Relaxed structures from a DFT study of these cases:
- MoF6 adsorbed on a full inhibitor layer of butanethiol (bound by BuSH → C4H9* + S* + ½ H2; 2.7 per nm²) on bare W(110)
- the reaction MoF6 → MoF5* + F* at a full inhibitor layer of butanethiol (bound by BuSH → C4H9* + S* + ½ H2; 2.7 per nm²) on bare W(110)
- the reaction [S]* + MoF6 → F* + [S]MoF5* at a full inhibitor layer of butanethiol (bound by BuSH → C4H9* + S* + ½ H2; 2.7 per nm²) on bare W(110)
- MoF6 adsorbed on a full inhibitor layer of butanethiol (bound by BuSH → C4H9* + S* + ½ H2; 2.7 per nm²), less one molecule per cell, on bare W(110)
- the reaction MoF6 → MoF5* + F* at a full inhibitor layer of butanethiol (bound by BuSH → C4H9* + S* + ½ H2; 2.7 per nm²), less one molecule per cell, on bare W(110)

They can include metastable forms and reference structures, such as a clean host or a free molecule. Learned potentials proposed many of the starting structures, and made any amorphous part.

A slab (C16F6H36MoS4W84), relaxed in r2SCAN+rVV10 with the first 42 atoms held:
147
Lattice="12.9382 0 0 -5.9863 11.47 0 0 0 25" pbc="T T F"
W 3.862 0.273 6
W 11.586 0.819 6
W 6.373 1.365 6
W 1.159 1.912 6
W 8.883 2.458 6
W 3.669 3.004 6
W -1.545 3.55 6
W 6.179 4.096 6
W 0.965 4.643 6
W 8.69 5.189 6
W 3.476 5.735 6
W -1.738 6.281 6
W 5.986 6.827 6
W 0.772 7.374 6
W 8.497 7.92 6
W 3.283 8.466 6
W -1.931 9.012 6
W 5.793 9.558 6
W 0.579 10.104 6
W -4.635 10.651 6
W 3.09 11.197 6
W 0 0 8.235
W 7.724 0.546 8.235
W 2.51 1.092 8.235
W 10.235 1.639 8.235
W 5.021 2.185 8.235
W -0.193 2.731 8.235
W 7.531 3.277 8.235
W 2.317 3.823 8.235
W 10.042 4.37 8.235
W 4.828 4.916 8.235
W -0.386 5.462 8.235
W 7.338 6.008 8.235
W 2.124 6.554 8.235
W -3.09 7.101 8.235
W 4.635 7.647 8.235
W -0.579 8.193 8.235
W 7.145 8.739 8.235
W 1.931 9.285 8.235
W -3.283 9.832 8.235
W 4.441 10.378 8.235
W -0.772 10.924 8.235
W -1.528 3.541 10.424
W 0.577 10.12 10.446
W 3.866 0.263 10.473
W 11.589 0.828 10.489
W 6.373 1.359 10.468
W 1.173 1.91 10.502
W 8.877 2.449 10.465
W 3.678 2.988 10.485
W 6.183 4.108 10.485
W 0.972 4.624 10.464
W 8.706 5.192 10.469
W 3.478 5.758 10.483
W -1.741 6.282 10.484
W 5.974 6.833 10.46
W 0.77 7.373 10.467
W 8.484 7.92 10.474
W 3.275 8.48 10.467
W -1.942 9.009 10.481
W 5.776 9.559 10.485
W -4.635 10.655 10.49
W 3.095 11.202 10.486
W 10.288 1.632 12.638
W 7.547 3.207 12.621
W 2.358 3.878 12.632
W 10.04 4.336 12.61
W 4.791 4.871 12.645
W -0.43 5.449 12.618
W -0.582 8.268 12.644
W 7.149 8.727 12.643
W 1.931 9.25 12.573
W -0.813 10.924 12.601
W 6.969 11.402 12.636
W 7.787 0.534 12.692
W 2.539 1.093 12.692
W 5.078 2.197 12.715
W 7.338 6.061 12.69
W 2.097 6.548 12.685
W -3.108 7.121 12.693
W 4.643 7.68 12.715
W -3.339 9.817 12.734
W 4.455 10.412 12.743
W -0.252 2.765 12.765
C 2.779 7.909 14.331
S 1.55 2.533 14.411
S 8.448 4.613 14.377
S 5.657 6.245 14.421
S -1.404 6.813 14.396
C -5.081 9.958 14.426
C 4.547 0.859 14.453
H 1.657 5.956 14.549
H 10.498 1.637 14.629
C 11.572 2.016 14.617
H 5.482 2.907 14.552
H 2.294 8.905 14.561
H 3.809 8.075 14.733
H -2.816 9.884 14.691
H 7.251 10.863 14.714
H -0.968 11.328 14.695
F 7.68 0.103 14.786
H 3.513 0.767 14.826
H 7.215 9.113 14.797
F 4.115 10.581 14.94
H 12.082 1.139 15.034
C 5.265 1.958 15.211
C 2.05 6.868 15.167
C -3.807 9.972 15.271
H -0.695 3.944 15.427
H 6.266 1.635 15.489
H 1.116 7.309 15.524
C -1.369 3.123 15.696
H 10.573 3.57 15.734
H -3.82 7.893 15.813
H -3.709 10.948 15.754
H 3.616 5.59 15.91
H 3.619 3.035 16.099
F 9.222 1.561 16.204
C 2.812 6.211 16.311
C -3.729 8.862 16.315
C 4.538 2.538 16.422
Mo 2.819 11.214 16.409
H -1.564 8.875 16.463
F 2.102 9.478 16.536
H 5.752 4.331 16.568
H 1.385 4.599 16.572
H 3.276 7.002 16.908
H -4.596 8.962 16.977
H 4.243 1.699 17.061
H 0.088 2.362 17.082
C -0.982 2.606 17.079
C -2.438 8.936 17.116
C 5.435 3.493 17.195
C 1.875 5.375 17.168
H 11.423 1.675 17.285
H 6.333 2.979 17.545
F 7.419 0.274 17.55
H 1.097 5.998 17.614
H -2.374 9.875 17.673
F 4.152 10.948 17.669
H -2.372 8.117 17.833
H -0.824 4.587 17.953
H 2.414 4.879 17.978
H 4.917 3.902 18.064
C -1.298 3.626 18.164
H 10.563 3.793 18.225
H -0.954 3.289 19.144

A slab (C16F6H36MoS4W84), relaxed in r2SCAN+rVV10 with the first 42 atoms held:
147
Lattice="12.9382 0 0 -5.9863 11.47 0 0 0 25" pbc="T T F"
W 3.862 0.273 6
W 11.586 0.819 6
W 6.373 1.365 6
W 1.159 1.912 6
W 8.883 2.458 6
W 3.669 3.004 6
W -1.545 3.55 6
W 6.179 4.096 6
W 0.965 4.643 6
W 8.69 5.189 6
W 3.476 5.735 6
W -1.738 6.281 6
W 5.986 6.827 6
W 0.772 7.374 6
W 8.497 7.92 6
W 3.283 8.466 6
W -1.931 9.012 6
W 5.793 9.558 6
W 0.579 10.104 6
W -4.635 10.651 6
W 3.09 11.197 6
W 0 0 8.235
W 7.724 0.546 8.235
W 2.51 1.092 8.235
W 10.235 1.639 8.235
W 5.021 2.185 8.235
W -0.193 2.731 8.235
W 7.531 3.277 8.235
W 2.317 3.823 8.235
W 10.042 4.37 8.235
W 4.828 4.916 8.235
W -0.386 5.462 8.235
W 7.338 6.008 8.235
W 2.124 6.554 8.235
W -3.09 7.101 8.235
W 4.635 7.647 8.235
W -0.579 8.193 8.235
W 7.145 8.739 8.235
W 1.931 9.285 8.235
W -3.283 9.832 8.235
W 4.441 10.378 8.235
W -0.772 10.924 8.235
W -1.527 3.541 10.424
W 0.578 10.121 10.446
W 3.866 0.263 10.474
W 11.589 0.828 10.489
W 6.374 1.359 10.469
W 1.173 1.91 10.501
W 8.877 2.448 10.465
W 3.678 2.989 10.486
W 6.183 4.109 10.485
W 0.972 4.624 10.464
W 8.706 5.192 10.468
W 3.478 5.758 10.483
W -1.741 6.282 10.485
W 5.974 6.834 10.459
W 0.77 7.373 10.468
W 8.485 7.92 10.475
W 3.275 8.48 10.467
W -1.942 9.009 10.481
W 5.776 9.559 10.486
W -4.636 10.655 10.491
W 3.096 11.202 10.486
W 10.287 1.63 12.637
W 7.548 3.209 12.621
W 2.358 3.878 12.631
W 10.041 4.334 12.607
W 4.791 4.872 12.644
W -0.431 5.449 12.62
W -0.58 8.268 12.643
W 7.148 8.727 12.644
W 1.932 9.252 12.572
W -0.813 10.924 12.601
W 6.97 11.401 12.636
W 7.786 0.534 12.694
W 2.541 1.093 12.693
W 5.078 2.197 12.715
W 7.337 6.061 12.689
W 2.098 6.547 12.685
W -3.108 7.118 12.696
W 4.642 7.68 12.715
W -3.34 9.815 12.735
W 4.455 10.412 12.745
W -0.251 2.765 12.765
C 2.78 7.91 14.329
S 1.55 2.534 14.41
S 8.453 4.62 14.376
S 5.658 6.243 14.421
S -1.4 6.819 14.397
C -5.082 9.956 14.428
C 4.542 0.861 14.451
H 5.493 2.904 14.546
H 10.497 1.638 14.626
C 11.573 2.015 14.616
H 1.675 5.949 14.554
H 2.295 8.906 14.559
H 3.811 8.077 14.73
H -2.815 9.875 14.692
H 7.254 10.863 14.716
H -0.974 11.331 14.695
F 7.679 0.123 14.789
H 3.506 0.77 14.823
H 7.213 9.114 14.8
F 4.112 10.579 14.941
H 12.081 1.135 15.03
C 5.259 1.961 15.21
C 2.052 6.871 15.167
C -3.806 9.968 15.272
H -0.693 3.941 15.433
H 6.255 1.631 15.499
H 1.112 7.307 15.512
C -1.366 3.118 15.7
H 10.576 3.565 15.743
H -3.825 7.891 15.818
H -3.704 10.946 15.751
H 3.635 5.632 15.941
H 3.622 3.072 16.072
F 9.235 1.555 16.216
C 2.81 6.235 16.325
C -3.733 8.861 16.318
C 4.527 2.559 16.409
Mo 2.815 11.214 16.411
H -1.568 8.864 16.474
F 2.064 9.493 16.512
H 5.777 4.325 16.56
H 1.43 4.58 16.578
H 3.245 7.04 16.925
H 4.207 1.728 17.048
H -4.601 8.965 16.977
H 0.094 2.347 17.078
C -0.975 2.592 17.079
C -2.444 8.934 17.124
C 5.433 3.5 17.189
C 1.879 5.381 17.173
H 11.429 1.661 17.281
F 7.426 0.288 17.562
H 6.313 2.969 17.557
H 1.07 5.986 17.588
H -2.378 9.876 17.675
F 4.136 10.912 17.676
H -2.386 8.119 17.846
H 4.911 3.927 18.046
H -0.802 4.563 17.974
H 2.413 4.918 18.004
C -1.286 3.605 18.172
H 10.576 3.782 18.229
H -0.951 3.255 19.15

A slab (C16F6H36MoS4W84, net moment 1.9 μB), relaxed in r2SCAN+rVV10 with the first 42 atoms held:
147
Lattice="12.9382 0 0 -5.9863 11.47 0 0 0 25" pbc="T T F"
W 3.862 0.273 6
W 11.586 0.819 6
W 6.373 1.365 6
W 1.159 1.912 6
W 8.883 2.458 6
W 3.669 3.004 6
W -1.545 3.55 6
W 6.179 4.096 6
W 0.965 4.643 6
W 8.69 5.189 6
W 3.476 5.735 6
W -1.738 6.281 6
W 5.986 6.827 6
W 0.772 7.374 6
W 8.497 7.92 6
W 3.283 8.466 6
W -1.931 9.012 6
W 5.793 9.558 6
W 0.579 10.104 6
W -4.635 10.651 6
W 3.09 11.197 6
W 0 0 8.235
W 7.724 0.546 8.235
W 2.51 1.092 8.235
W 10.235 1.639 8.235
W 5.021 2.185 8.235
W -0.193 2.731 8.235
W 7.531 3.277 8.235
W 2.317 3.823 8.235
W 10.042 4.37 8.235
W 4.828 4.916 8.235
W -0.386 5.462 8.235
W 7.338 6.008 8.235
W 2.124 6.554 8.235
W -3.09 7.101 8.235
W 4.635 7.647 8.235
W -0.579 8.193 8.235
W 7.145 8.739 8.235
W 1.931 9.285 8.235
W -3.283 9.832 8.235
W 4.441 10.378 8.235
W -0.772 10.924 8.235
W -1.528 3.541 10.424
W 0.578 10.123 10.448
W 3.865 0.263 10.474
W 11.585 0.822 10.491
W 6.373 1.358 10.467
W 1.172 1.91 10.5
W 8.876 2.446 10.463
W 3.675 2.99 10.484
W 6.182 4.108 10.484
W 0.971 4.625 10.464
W 8.707 5.19 10.469
W 3.477 5.76 10.481
W -1.74 6.281 10.485
W 5.976 6.832 10.456
W 0.77 7.374 10.467
W 8.488 7.918 10.473
W 3.279 8.485 10.471
W -1.941 9.008 10.48
W 5.779 9.558 10.484
W -4.636 10.654 10.491
W 3.097 11.201 10.483
W 10.281 1.623 12.633
W 7.543 3.207 12.616
W 2.355 3.88 12.631
W 10.04 4.329 12.61
W 4.789 4.874 12.643
W -0.428 5.447 12.621
W -0.578 8.267 12.644
W 7.152 8.722 12.64
W 1.936 9.256 12.572
W -0.817 10.925 12.598
W 6.97 11.396 12.631
W 7.78 0.533 12.71
W 2.538 1.095 12.694
W 5.072 2.201 12.713
W 7.336 6.061 12.687
W 2.096 6.549 12.685
W -3.106 7.117 12.693
W 4.648 7.679 12.711
W -3.338 9.816 12.735
W -0.252 2.761 12.761
W 4.457 10.407 12.787
C 2.79 7.917 14.319
C 4.541 0.863 14.447
S 1.549 2.535 14.408
S 8.445 4.614 14.37
S 5.657 6.24 14.419
S -1.403 6.815 14.395
C -5.081 9.954 14.425
H 5.472 2.916 14.538
H 10.498 1.611 14.627
C 11.572 1.993 14.603
H 1.663 5.966 14.551
H 2.318 8.916 14.566
F 7.578 0.159 14.744
H 3.823 8.075 14.721
H -2.813 9.883 14.687
H 7.251 10.857 14.713
H -0.964 11.338 14.692
H 3.508 0.765 14.822
H 7.217 9.109 14.796
F 4.242 10.514 14.872
H 12.087 1.118 15.02
C 5.254 1.967 15.203
C 2.057 6.883 15.161
C -3.806 9.97 15.268
H -0.685 3.918 15.416
H 6.253 1.643 15.486
H 1.126 7.333 15.513
C -1.37 3.103 15.678
H 10.574 3.556 15.702
H -3.707 10.948 15.749
H -3.817 7.892 15.812
H 3.627 5.621 15.926
F 9.154 1.631 16.091
H 3.613 3.06 16.09
C 2.812 6.236 16.314
C -3.725 8.862 16.313
C 4.527 2.554 16.41
F 1.98 9.564 16.393
Mo 2.825 11.262 16.398
H -1.558 8.878 16.464
H 5.764 4.33 16.565
H 1.4 4.609 16.571
H 3.262 7.035 16.913
H 4.227 1.714 17.047
H -4.592 8.963 16.974
H 0.058 2.324 17.084
C -1.008 2.584 17.066
C -2.434 8.939 17.115
C 5.437 3.493 17.188
C 1.874 5.395 17.167
H 11.379 1.662 17.268
H 6.326 2.962 17.534
F 7.42 0.379 17.559
H 1.085 6.013 17.6
H -2.37 9.878 17.67
F 4.142 10.981 17.681
H -2.37 8.121 17.833
H -0.834 4.566 17.937
H 2.41 4.912 17.986
C -1.323 3.611 18.145
H 4.924 3.905 18.058
H 10.538 3.791 18.191
H -0.997 3.272 19.129

A slab (C16F6H36MoS4W84), relaxed in r2SCAN+rVV10 with the first 42 atoms held:
147
Lattice="12.9382 0 0 -5.9863 11.47 0 0 0 25" pbc="T T F"
W 3.862 0.273 6
W 11.586 0.819 6
W 6.373 1.365 6
W 1.159 1.912 6
W 8.883 2.458 6
W 3.669 3.004 6
W -1.545 3.55 6
W 6.179 4.096 6
W 0.965 4.643 6
W 8.69 5.189 6
W 3.476 5.735 6
W -1.738 6.281 6
W 5.986 6.827 6
W 0.772 7.374 6
W 8.497 7.92 6
W 3.283 8.466 6
W -1.931 9.012 6
W 5.793 9.558 6
W 0.579 10.104 6
W -4.635 10.651 6
W 3.09 11.197 6
W 0 0 8.235
W 7.724 0.546 8.235
W 2.51 1.092 8.235
W 10.235 1.639 8.235
W 5.021 2.185 8.235
W -0.193 2.731 8.235
W 7.531 3.277 8.235
W 2.317 3.823 8.235
W 10.042 4.37 8.235
W 4.828 4.916 8.235
W -0.386 5.462 8.235
W 7.338 6.008 8.235
W 2.124 6.554 8.235
W -3.09 7.101 8.235
W 4.635 7.647 8.235
W -0.579 8.193 8.235
W 7.145 8.739 8.235
W 1.931 9.285 8.235
W -3.283 9.832 8.235
W 4.441 10.378 8.235
W -0.772 10.924 8.235
W -1.532 3.542 10.433
W 0.983 4.617 10.438
W 5.986 6.841 10.439
W 3.86 0.261 10.473
W 11.576 0.823 10.492
W 6.369 1.375 10.455
W 1.173 1.91 10.486
W 8.886 2.464 10.492
W 3.683 2.996 10.484
W 6.187 4.114 10.484
W 8.72 5.168 10.467
W 3.491 5.754 10.467
W -1.732 6.279 10.459
W 0.767 7.4 10.498
W 8.474 7.925 10.469
W 3.255 8.487 10.467
W -1.941 9.012 10.476
W 5.772 9.552 10.489
W 0.569 10.11 10.485
W -4.648 10.653 10.487
W 3.078 11.184 10.506
W 10.34 1.631 12.639
W 2.371 3.891 12.616
W 4.842 4.91 12.617
W -0.374 5.438 12.568
W -3.089 7.161 12.617
W 4.577 7.684 12.639
W -0.864 10.973 12.583
W 6.975 11.377 12.626
W 7.714 0.512 12.712
W 2.511 1.105 12.702
W 5.041 2.237 12.666
W -0.218 2.737 12.741
W 7.563 3.231 12.681
W 10.073 4.388 12.704
W 7.417 5.979 12.673
W 2.129 6.52 12.658
W -0.626 8.194 12.694
W 7.106 8.667 12.678
W -3.367 9.797 12.749
W 1.924 9.322 12.819
W 4.449 10.39 12.771
C 2.886 7.722 14.326
C 4.41 0.926 14.401
S 1.55 2.583 14.404
S 8.38 4.603 14.445
S -1.637 6.393 14.36
S 6.088 6.96 14.383
F 0.359 8.992 14.358
C -5.057 10.018 14.442
F 7.854 1.682 14.494
H 5.251 3.011 14.507
H 1.651 5.857 14.522
H 10.55 1.568 14.638
C 11.599 1.996 14.619
H 2.525 8.759 14.615
H -2.778 9.94 14.644
H 3.362 0.814 14.748
H -5.614 10.961 14.703
H -1.084 11.433 14.703
H 3.897 7.838 14.762
F 4.445 10.361 14.801
H 7.223 9.224 14.856
H 12.137 1.123 15.01
Mo 2.413 11.13 15.114
C 5.074 2.057 15.16
C 2.09 6.73 15.152
C -3.765 9.987 15.253
H 6.074 1.755 15.436
H -0.723 3.903 15.506
H 1.198 7.221 15.543
C -1.38 3.059 15.736
H -3.821 7.888 15.692
H 10.547 3.478 15.784
H 3.652 5.416 15.81
H -3.637 10.94 15.776
F 0.747 11.335 15.944
F 9.545 0.771 16.14
H 3.44 3.114 16.118
H -1.48 8.746 16.198
C -3.65 8.826 16.232
F 2.477 9.582 16.237
C 2.874 6.041 16.259
C 4.373 2.62 16.392
H 5.622 4.395 16.482
H 1.417 4.463 16.577
H 3.379 6.817 16.844
C -2.295 8.81 16.925
H 4.11 1.774 17.038
H -4.457 8.922 16.966
H 0.068 2.22 17.082
C -0.994 2.497 17.101
C 5.305 3.572 17.13
C 1.955 5.222 17.151
H 11.379 1.581 17.286
H 6.208 3.052 17.458
H -2.142 9.719 17.512
H 1.214 5.869 17.627
H -2.209 7.956 17.597
H 2.509 4.712 17.941
H 4.824 4.006 18.007
H -0.738 4.447 18.023
C -1.254 3.503 18.214
H 10.616 3.721 18.29
H -0.92 3.128 19.183

A slab (C16F6H36MoS4W84), relaxed in r2SCAN+rVV10 with the first 42 atoms held:
147
Lattice="12.9382 0 0 -5.9863 11.47 0 0 0 25" pbc="T T F"
W 3.862 0.273 6
W 11.586 0.819 6
W 6.373 1.365 6
W 1.159 1.912 6
W 8.883 2.458 6
W 3.669 3.004 6
W -1.545 3.55 6
W 6.179 4.096 6
W 0.965 4.643 6
W 8.69 5.189 6
W 3.476 5.735 6
W -1.738 6.281 6
W 5.986 6.827 6
W 0.772 7.374 6
W 8.497 7.92 6
W 3.283 8.466 6
W -1.931 9.012 6
W 5.793 9.558 6
W 0.579 10.104 6
W -4.635 10.651 6
W 3.09 11.197 6
W 0 0 8.235
W 7.724 0.546 8.235
W 2.51 1.092 8.235
W 10.235 1.639 8.235
W 5.021 2.185 8.235
W -0.193 2.731 8.235
W 7.531 3.277 8.235
W 2.317 3.823 8.235
W 10.042 4.37 8.235
W 4.828 4.916 8.235
W -0.386 5.462 8.235
W 7.338 6.008 8.235
W 2.124 6.554 8.235
W -3.09 7.101 8.235
W 4.635 7.647 8.235
W -0.579 8.193 8.235
W 7.145 8.739 8.235
W 1.931 9.285 8.235
W -3.283 9.832 8.235
W 4.441 10.378 8.235
W -0.772 10.924 8.235
W -1.535 3.549 10.442
W 0.98 4.623 10.443
W 5.99 6.842 10.45
W 3.853 0.247 10.467
W 11.578 0.828 10.49
W 6.367 1.375 10.45
W 1.167 1.913 10.486
W 8.88 2.463 10.49
W 3.679 2.993 10.473
W 6.189 4.121 10.48
W 8.714 5.171 10.479
W 3.496 5.753 10.463
W -1.723 6.293 10.48
W 0.768 7.387 10.476
W 8.477 7.924 10.476
W 3.264 8.483 10.464
W -1.941 9.011 10.473
W 5.778 9.552 10.49
W 0.561 10.097 10.483
W -4.646 10.657 10.493
W 3.09 11.194 10.479
W 10.33 1.634 12.633
W 5.021 2.22 12.598
W 2.38 3.886 12.603
W 4.833 4.879 12.625
W -0.374 5.464 12.581
W -3.073 7.164 12.623
W -0.843 10.949 12.6
W 6.979 11.389 12.628
W 7.708 0.497 12.685
W 2.535 1.099 12.713
W -0.208 2.733 12.745
W 7.514 3.212 12.707
W 10.038 4.375 12.72
W 7.407 5.982 12.698
W 2.116 6.523 12.669
W 4.588 7.669 12.665
W 7.111 8.676 12.686
W 1.982 9.293 12.659
W -0.592 8.268 12.835
W -3.353 9.785 12.757
W 4.469 10.393 12.761
S -1.855 6.012 14.35
C 2.797 7.772 14.311
C 4.386 0.963 14.372
S 1.578 2.598 14.409
S 6.103 7.018 14.409
C -5.037 10.023 14.44
F 7.713 1.686 14.456
S 8.3 4.568 14.458
H 1.709 5.824 14.531
H 2.26 8.769 14.529
H 3.312 0.715 14.613
H 10.566 1.521 14.62
C 11.621 1.939 14.602
F -0.346 8.546 14.736
H -2.778 9.788 14.706
H -5.56 10.977 14.714
H -1.097 11.459 14.654
H 3.784 8.014 14.751
H 7.205 9.25 14.832
F 4.434 10.411 14.79
H 12.15 1.047 14.964
Mo 2.386 11.147 15.069
C 2.105 6.723 15.16
H 4.358 2.952 15.252
C -3.765 9.92 15.288
C 4.788 1.967 15.476
H 5.871 2.076 15.493
H -0.687 3.81 15.562
H 1.187 7.144 15.573
H -3.931 7.822 15.704
C -1.341 2.957 15.764
H 10.586 3.367 15.849
H 3.779 5.512 15.77
H -3.592 10.862 15.817
F 0.711 11.306 15.869
F 9.448 0.84 16.112
C 2.968 6.081 16.238
F 2.494 9.61 16.199
C -3.801 8.751 16.27
H -1.657 8.571 16.539
H 1.673 4.373 16.594
H 3.431 6.889 16.814
C 4.311 1.536 16.866
H 3.216 1.585 16.9
H 8.242 8.872 16.89
H 4.601 0.494 17.032
H 0.125 2.024 17.025
C -0.928 2.328 17.091
C -2.559 8.677 17.144
C 2.136 5.193 17.151
H 11.424 1.42 17.254
H 1.339 5.772 17.622
H 4.702 3.473 17.758
H -2.618 7.824 17.82
H -2.455 9.579 17.753
C 4.919 2.419 17.946
H 2.743 4.755 17.944
H 6.004 2.303 17.968
H -0.57 4.219 18.096
C -1.123 3.29 18.255
H 10.76 3.546 18.368
H 4.531 2.166 18.934
H -0.782 2.855 19.196

A slab (C16H36S4W84), relaxed in r2SCAN+rVV10 with the first 42 atoms held:
140
Lattice="12.9382 0 0 -5.9863 11.47 0 0 0 25" pbc="T T F"
W 3.862 0.273 6
W 11.586 0.819 6
W 6.373 1.365 6
W 1.159 1.912 6
W 8.883 2.458 6
W 3.669 3.004 6
W -1.545 3.55 6
W 6.179 4.096 6
W 0.965 4.643 6
W 8.69 5.189 6
W 3.476 5.735 6
W -1.738 6.281 6
W 5.986 6.827 6
W 0.772 7.374 6
W 8.497 7.92 6
W 3.283 8.466 6
W -1.931 9.012 6
W 5.793 9.558 6
W 0.579 10.104 6
W -4.635 10.651 6
W 3.09 11.197 6
W 0 0 8.235
W 7.724 0.546 8.235
W 2.51 1.092 8.235
W 10.235 1.639 8.235
W 5.021 2.185 8.235
W -0.193 2.731 8.235
W 7.531 3.277 8.235
W 2.317 3.823 8.235
W 10.042 4.37 8.235
W 4.828 4.916 8.235
W -0.386 5.462 8.235
W 7.338 6.008 8.235
W 2.124 6.554 8.235
W -3.09 7.101 8.235
W 4.635 7.647 8.235
W -0.579 8.193 8.235
W 7.145 8.739 8.235
W 1.931 9.285 8.235
W -3.283 9.832 8.235
W 4.441 10.378 8.235
W -0.772 10.924 8.235
W -1.53 3.539 10.436
W 0.576 10.106 10.446
W 3.87 0.263 10.474
W 11.599 0.846 10.481
W 6.373 1.361 10.468
W 1.176 1.912 10.509
W 8.888 2.46 10.462
W 3.678 2.99 10.491
W 6.182 4.11 10.486
W 0.971 4.623 10.474
W 8.704 5.192 10.471
W 3.474 5.756 10.496
W -1.741 6.283 10.483
W 5.97 6.83 10.462
W 0.771 7.372 10.481
W 8.482 7.918 10.474
W 3.263 8.467 10.46
W -1.94 9.009 10.487
W 5.774 9.558 10.472
W -4.629 10.655 10.483
W 3.09 11.207 10.468
W 7.801 0.531 12.603
W 7.551 3.206 12.631
W 2.348 3.88 12.647
W 10.034 4.338 12.608
W -0.436 5.444 12.626
W 7.146 8.734 12.632
W 1.944 9.287 12.624
W 4.473 10.4 12.599
W -0.792 10.925 12.624
W 6.975 11.41 12.634
W 2.532 1.093 12.689
W 10.284 1.606 12.679
W 5.087 2.186 12.711
W 4.786 4.869 12.65
W 7.337 6.056 12.7
W 2.096 6.574 12.707
W -3.11 7.117 12.688
W 4.638 7.69 12.727
W -0.577 8.271 12.651
W -3.33 9.819 12.729
W -0.273 2.766 12.793
S 1.524 2.52 14.427
S 8.442 4.608 14.389
S 5.65 6.247 14.432
S -1.407 6.822 14.401
C 2.746 7.94 14.416
C -5.091 9.96 14.417
C 4.557 0.86 14.465
H 5.605 2.845 14.569
H 1.657 5.965 14.581
H 2.302 8.962 14.649
H 10.404 1.635 14.676
C 11.465 2.081 14.696
H -2.828 9.863 14.698
H 7.247 10.878 14.696
H -0.995 11.311 14.701
H 3.521 0.799 14.839
H 3.786 8.059 14.797
H 7.197 9.124 14.789
H 12.01 1.245 15.147
C 5.318 1.928 15.23
C 2 6.883 15.213
H -1.917 4.13 15.293
C -3.821 9.964 15.27
H 6.303 1.55 15.517
H 1.038 7.292 15.533
C -1.57 3.197 15.741
H -3.865 7.885 15.806
H -3.715 10.94 15.752
H 3.695 3.068 16.048
H 3.618 5.709 16.011
H -0.562 3.405 16.118
C -3.771 8.851 16.313
C 4.589 2.556 16.414
C 2.74 6.243 16.382
H 9.452 2.618 16.517
H 5.842 4.321 16.523
H 1.488 4.484 16.513
H -1.613 8.823 16.491
C 10.448 2.854 16.911
H 3.107 7.044 17.034
H -4.646 8.958 16.963
H 4.246 1.75 17.073
C -2.492 8.905 17.135
C 5.486 3.521 17.176
C 1.834 5.297 17.156
H 10.809 1.949 17.413
H 9.938 4.895 17.409
H 0.951 5.817 17.538
H 6.364 3.006 17.576
H -2.42 9.845 17.689
C 10.347 4.008 17.9
H -2.451 8.086 17.855
H 4.955 3.98 18.011
H 2.357 4.852 18.004
H -1.606 4.271 18.294
H 9.701 3.762 18.745
